Relaxed structures: amorphous Si81Y19 oxide

A learned potential made each cell by melting and quenching, and DFT then relaxed it at 0 K.

A cell of the glass, with its volume free (O68Si28Y8), relaxed in r2SCAN+rVV10:
104
Lattice="11.2568 0 0 0 11.2568 0 0 0 11.2568" pbc="T T T"
Si 3.88 2.849 0.278
O 3.806 4.533 0.341
O 0.027 4.794 0.429
O 2.923 8.885 0.437
Si 4.494 6.019 0.464
O 10.252 7.17 0.616
Si 9.291 8.444 0.595
O 7.79 3.727 0.864
O 6.03 6.189 0.933
Si 10.256 11.24 0.918
O 2.381 2.545 0.952
O 0.427 0.696 1.227
O 4.997 2.284 1.236
O 7.859 8.178 1.277
O 10.131 9.67 1.256
Si 10.603 5.861 1.49
O 5.271 8.595 1.547
O 9.091 0.786 1.684
O 3.512 6.672 1.681
Si 6.495 7.532 1.84
Si 3.681 8.355 1.767
Si 1.404 1.732 1.99
Y 1.952 4.75 1.955
O 9.179 5.445 2.189
Si 8.194 4.192 2.354
O 0.479 6.068 2.606
O 0.72 2.973 2.769
O 2.268 0.912 3.108
Si 8.686 1.409 3.108
O 9.108 3.015 3.095
O 3.129 9.035 3.095
O 6.837 4.269 3.225
Y 5.468 2.502 3.313
O 3.609 4.053 3.338
O 6.536 7.204 3.379
O 7.157 1.199 3.452
O 0.372 10.501 3.867
O 9.773 0.906 4.221
O 8.875 9.731 4.206
O 5.134 10.512 4.203
Si 1.554 0.239 4.436
Si 3.792 9.694 4.448
Si 10.157 10.582 4.56
Y 10.967 3.17 4.744
Si 3.709 4.401 4.906
Y 6.661 5.821 4.98
O 8.708 5.379 5.158
O 3.856 6 5.199
Y 6.976 10.082 5.212
O 2.677 10.625 5.171
O 5.126 3.776 5.444
O 0.967 1.335 5.472
O 4.018 8.48 5.467
O 2.382 3.786 5.625
O 0.019 5.112 5.556
Si 9.968 5.878 6.011
O 6.857 7.855 6.021
O 7.498 0.701 6.229
O 10.087 7.508 6.154
O 10.525 10.295 6.165
Si 3.574 7.184 6.296
O 9.85 2.3 6.43
O 2.074 7.278 6.834
Si 8.484 1.656 7.007
Si 10.216 8.887 6.985
Si 2.452 3.656 7.262
O 6.846 5.336 7.447
Si 6.087 7.98 7.414
O 5.696 9.626 7.397
O 3.482 2.323 7.474
O 4.711 7.122 7.477
O 7.712 3.02 7.598
O 9.591 5.25 7.574
Y 0.263 1.183 7.664
O 8.83 9.253 7.733
O 1.029 3.32 7.896
O 3.388 4.804 7.853
Y 5.29 3.816 7.96
Si 8.159 4.593 7.991
O 0.187 8.751 8.005
O 9.144 0.758 8.254
Si 1.333 7.61 8.26
O 2.05 0.518 8.735
O 4.872 0.553 8.662
Si 3.417 1.299 8.776
O 6.957 7.841 8.791
O 0.755 6.31 8.944
Si 5.564 10.375 8.858
O 2.401 8.426 9.148
Si 8.006 9.063 9.114
O 7.089 10.386 9.434
O 10.563 2.373 9.546
Y 11.006 4.55 9.472
O 8.493 4.481 9.628
Si 9.347 1.349 9.77
O 4.665 9.483 9.839
O 3.673 2.343 10.018
O 6.022 3.79 10.006
Si 3.532 8.424 10.249
O 7.97 1.969 10.303
O 9.015 8.72 10.284
O 4.165 6.918 10.422
O 9.916 0.099 10.602
Si 7.48 3.499 10.573

A cell of the glass, with its volume free (O63Si27Y6), relaxed in r2SCAN+rVV10:
96
Lattice="11.0033 0 0 0 11.0033 0 0 0 11.0033" pbc="T T T"
O 4.355 3.291 0.179
Si 5.14 1.85 0.341
Si 1.109 7.852 0.289
O 2.674 8.105 0.311
O 4.248 0.579 0.37
Si 8.965 4.329 0.521
O 1.84 3.734 0.628
Si 6.956 8.067 0.764
O 6.293 6.639 0.954
Y 3.356 9.883 1.269
O 9.293 3.074 1.481
O 8.879 5.649 1.481
Y 5.659 4.832 1.661
O 5.833 2.276 1.797
O 0.495 7.965 1.814
O 7.416 0.25 2.073
Si 2.228 4.242 2.139
O 3.666 4.926 2.131
O 1.341 10.542 2.068
O 7.302 8.708 2.196
O 9.693 9.892 2.244
Si 0.223 9.413 2.509
Si 8.165 9.957 2.779
Si 6.672 1.395 2.9
O 4.494 9.837 3.049
Si 9.255 2.885 3.132
O 1.262 5.206 3.11
Si 8.71 5.715 3.086
O 2.095 3.033 3.367
O 7.082 5.558 3.446
O 7.703 2.469 3.526
O 10.328 1.885 3.665
O 9.414 4.407 3.728
O 9.239 7.06 3.8
Y 1.035 0.72 4.145
O 0.481 9.47 4.119
O 5.679 0.964 4.152
Si 4.42 10.76 4.334
Si 1.777 4.313 4.425
O 8.015 10.179 4.352
O 3.097 0.614 4.536
O 3.18 4.769 5.047
O 5.156 6.5 4.995
Si 6.547 5.68 5.055
Si 9.132 7.175 5.438
O 6.398 4.224 5.624
O 2.614 7.259 5.646
O 0.754 4.092 5.652
Si 3.735 6.142 5.74
O 4.671 9.986 5.748
O 7.71 6.532 5.828
O 10.519 6.376 5.935
Y 0.864 8.391 5.969
Y 6.054 2.232 6.107
O 9.468 8.575 6.079
O 10.837 0.123 6.283
O 8.29 1.791 6.277
Y 8.506 10.533 6.356
Si 10.795 4.933 6.645
O 9.358 4.229 6.729
O 1.743 1.715 7.069
O 6.386 0.153 7.21
O 4.271 2.691 7.175
Si 8.96 2.787 7.328
O 4.125 5.745 7.26
Si 4.944 10.41 7.3
Si 0.361 1.012 7.537
Si 3.163 1.811 7.885
O 3.746 0.294 7.96
O 10.289 2.151 7.97
O 0.914 8.653 8.032
O 0.384 5.181 8.144
O 4.878 9.101 8.233
O 7.843 3.066 8.464
O 7.222 8.125 8.589
Si 4.488 5.473 8.776
O 9.459 9.47 8.796
O 0.535 0.126 8.883
O 5.684 4.382 8.986
O 9.53 6.815 8.958
Si 0.122 9.573 9.047
Si 8.661 8.133 9.334
Si 5.726 8.248 9.269
O 2.695 2.372 9.376
O 5.036 6.82 9.444
Si 10.672 5.786 9.488
Si 6.779 3.39 9.595
O 3.185 4.965 9.613
O 6.227 1.96 10.137
O 9.947 4.547 10.277
Si 2.931 3.586 10.406
O 0.666 6.468 10.546
O 0.319 9.092 10.564
O 5.897 8.904 10.774
O 7.431 4.123 10.931
O 8.367 8.103 10.92
